Relaxed surfaces of TiIr3Al2 (P-3m1)

Miller indices refer to the conventional cell with roughly a = 4.3 Å, c = 5.2 Å. A slab's termination, or an adsorbate's site, needn't be the most stable one. Unless it was free, the lattice is the bulk crystal's, which may come from another functional.

A (10-12) slab (20 Al, 30 Ir and 10 Ti atoms), relaxed in r2SCAN:
60
Lattice="8.5304 0 0 0.0116 9.2392 0 0 0 23.2618" pbc="T T F"
Al 2.224 3.102 7.216
Al 6.489 3.102 7.216
Al 2.231 9.228 7.213
Al 6.496 9.228 7.213
Ti 2.227 6.114 7.278
Ti 6.493 6.114 7.278
Ir 0.089 1.573 7.486
Ir 4.355 1.573 7.486
Ir 0.093 4.562 7.526
Ir 4.358 4.562 7.526
Ir 0.097 7.705 7.472
Ir 4.362 7.705 7.472
Ti 0.087 0.001 9.41
Ti 4.352 0.001 9.41
Ir 2.221 1.549 9.529
Ir 6.487 1.549 9.529
Al 0.091 3.079 9.507
Al 4.356 3.079 9.507
Ir 2.226 4.648 9.542
Ir 6.491 4.648 9.542
Al 0.095 6.152 9.478
Al 4.36 6.152 9.478
Ir 2.229 7.682 9.511
Ir 6.495 7.682 9.511
Ir 0.089 1.528 11.626
Ir 4.354 1.528 11.626
Ti 2.223 3.076 11.631
Ti 6.489 3.076 11.631
Ir 0.092 4.625 11.636
Ir 4.358 4.625 11.636
Al 2.227 6.174 11.637
Al 6.492 6.174 11.637
Ir 0.097 7.696 11.631
Ir 4.362 7.696 11.631
Al 2.231 9.218 11.625
Al 6.496 9.218 11.625
Ir 2.221 1.504 13.72
Ir 6.486 1.504 13.72
Ir 2.225 4.603 13.733
Ir 6.49 4.603 13.733
Al 0.087 0.001 13.784
Al 4.352 0.001 13.784
Al 0.091 3.074 13.755
Al 4.356 3.074 13.755
Ir 2.229 7.71 13.751
Ir 6.494 7.71 13.751
Ti 0.094 6.152 13.852
Ti 4.36 6.152 13.852
Ir 0.088 1.591 15.735
Ir 4.354 1.591 15.735
Ir 0.092 4.58 15.775
Ir 4.357 4.58 15.775
Ir 0.097 7.687 15.79
Ir 4.362 7.687 15.79
Ti 2.219 0.039 15.984
Ti 6.484 0.039 15.984
Al 2.223 3.051 16.046
Al 6.488 3.051 16.046
Al 2.227 6.164 16.048
Al 6.492 6.164 16.048

A (10-13) slab (32 Al, 48 Ir and 16 Ti atoms), relaxed in r2SCAN:
96
Lattice="8.71 0 0 2.1775 12.0209 0 0 0 27.5581" pbc="T T F"
Ir 8.709 7.909 7.628
Al 2.19 9.204 7.651
Al 6.52 9.204 7.651
Ir 4.355 10.572 8.096
Ir 8.709 10.632 8.109
Ti 4.367 0.055 8.169
Ti 8.695 0.053 8.164
Al 4.352 2.903 8.606
Al 8.711 2.9 8.613
Ir 2.177 1.494 8.689
Ir 6.531 1.502 8.691
Ir 2.182 4.296 9.136
Ir 6.525 4.286 9.136
Al 4.354 5.763 9.139
Al 8.709 5.786 9.105
Ir 2.245 7.26 9.551
Ir 6.464 7.253 9.551
Ti 4.355 8.646 9.566
Ti 8.71 8.697 9.755
Ir 2.178 10.2 10.11
Ir 6.533 10.199 10.113
Al 4.357 11.629 10.339
Al 8.708 11.647 10.364
Ir 8.713 1.048 10.652
Ir 4.352 1.05 10.662
Al 2.179 2.511 10.91
Al 6.531 2.509 10.914
Ir 4.355 3.946 11.176
Ir 8.709 3.953 11.166
Ti 2.176 5.421 11.31
Ti 6.533 5.421 11.31
Ir 4.354 6.858 11.669
Ir 8.711 6.854 11.682
Al 2.183 8.309 11.87
Al 6.527 8.308 11.869
Ir 4.354 9.76 12.168
Ir 8.71 9.772 12.227
Al 2.18 11.217 12.43
Al 6.529 11.219 12.435
Ir 2.177 0.672 12.747
Ir 6.532 0.674 12.758
Ti 4.354 2.15 13.004
Ti 8.71 2.148 12.979
Ir 2.182 3.596 13.287
Ir 6.528 3.596 13.287
Al 4.355 5.068 13.529
Al 8.71 5.069 13.524
Ir 2.19 6.493 13.78
Ir 6.52 6.493 13.778
Al 4.355 7.919 14.029
Al 8.71 7.918 14.034
Ir 2.182 9.39 14.271
Ir 6.528 9.391 14.271
Ti 4.356 10.837 14.554
Ti 8.71 10.839 14.579
Ir 4.355 0.294 14.811
Ir 8.71 0.292 14.8
Al 2.18 1.768 15.123
Al 6.53 1.77 15.128
Ir 8.71 3.215 15.332
Ir 4.356 3.227 15.39
Al 2.183 4.679 15.689
Al 6.527 4.678 15.688
Ir 4.355 6.129 15.889
Ir 8.709 6.133 15.876
Ti 2.177 7.566 16.248
Ti 6.534 7.565 16.248
Ir 4.355 9.041 16.382
Ir 8.711 9.034 16.392
Al 2.179 10.478 16.644
Al 6.531 10.475 16.648
Ir 4.358 11.937 16.896
Ir 8.707 11.939 16.906
Al 8.712 1.34 17.194
Al 4.353 1.357 17.219
Ir 2.177 2.788 17.445
Ir 6.532 2.787 17.448
Ti 8.71 4.29 17.803
Ti 4.355 4.341 17.992
Ir 2.246 5.734 18.007
Ir 6.465 5.727 18.007
Al 4.356 7.224 18.419
Ir 2.185 8.7 18.422
Ir 6.528 8.691 18.422
Al 8.711 7.201 18.453
Al 8.709 10.087 18.945
Ir 2.179 11.484 18.868
Ir 6.533 11.493 18.869
Al 4.358 10.084 18.952
Ti 2.165 0.911 19.389
Ti 6.548 0.913 19.394
Ir 8.711 2.354 19.449
Ir 4.355 2.415 19.462
Al 2.19 3.783 19.907
Al 6.52 3.783 19.907
Ir 8.711 5.077 19.93

A (0001) slab (8 Al, 12 Ir and 4 Ti atoms), relaxed in r2SCAN:
24
Lattice="4.355 0 0 0 7.335 0 0 0 25.2361" pbc="T T F"
Ir 2.177 3.544 7.751
Al 2.177 1.085 8.269
Al 0 4.841 8.253
Ir 0 2.295 9.178
Ir 2.177 6.074 9.205
Ti 0 7.253 9.819
Ti 2.177 3.565 10.02
Ir 2.177 1.125 10.93
Ir 0 4.793 10.941
Al 0 2.353 11.732
Al 2.177 6.007 11.734
Ir 0 7.251 12.549
Ir 2.177 3.555 12.687
Al 2.177 1.117 13.504
Al 0 4.798 13.502
Ir 0 2.345 14.306
Ir 2.177 6.012 14.295
Ti 0 7.24 15.216
Ti 2.177 3.552 15.417
Ir 0 4.731 16.032
Ir 2.177 1.175 16.058
Al 0 2.385 16.968
Al 2.177 5.964 16.983
Ir 0 7.261 17.486
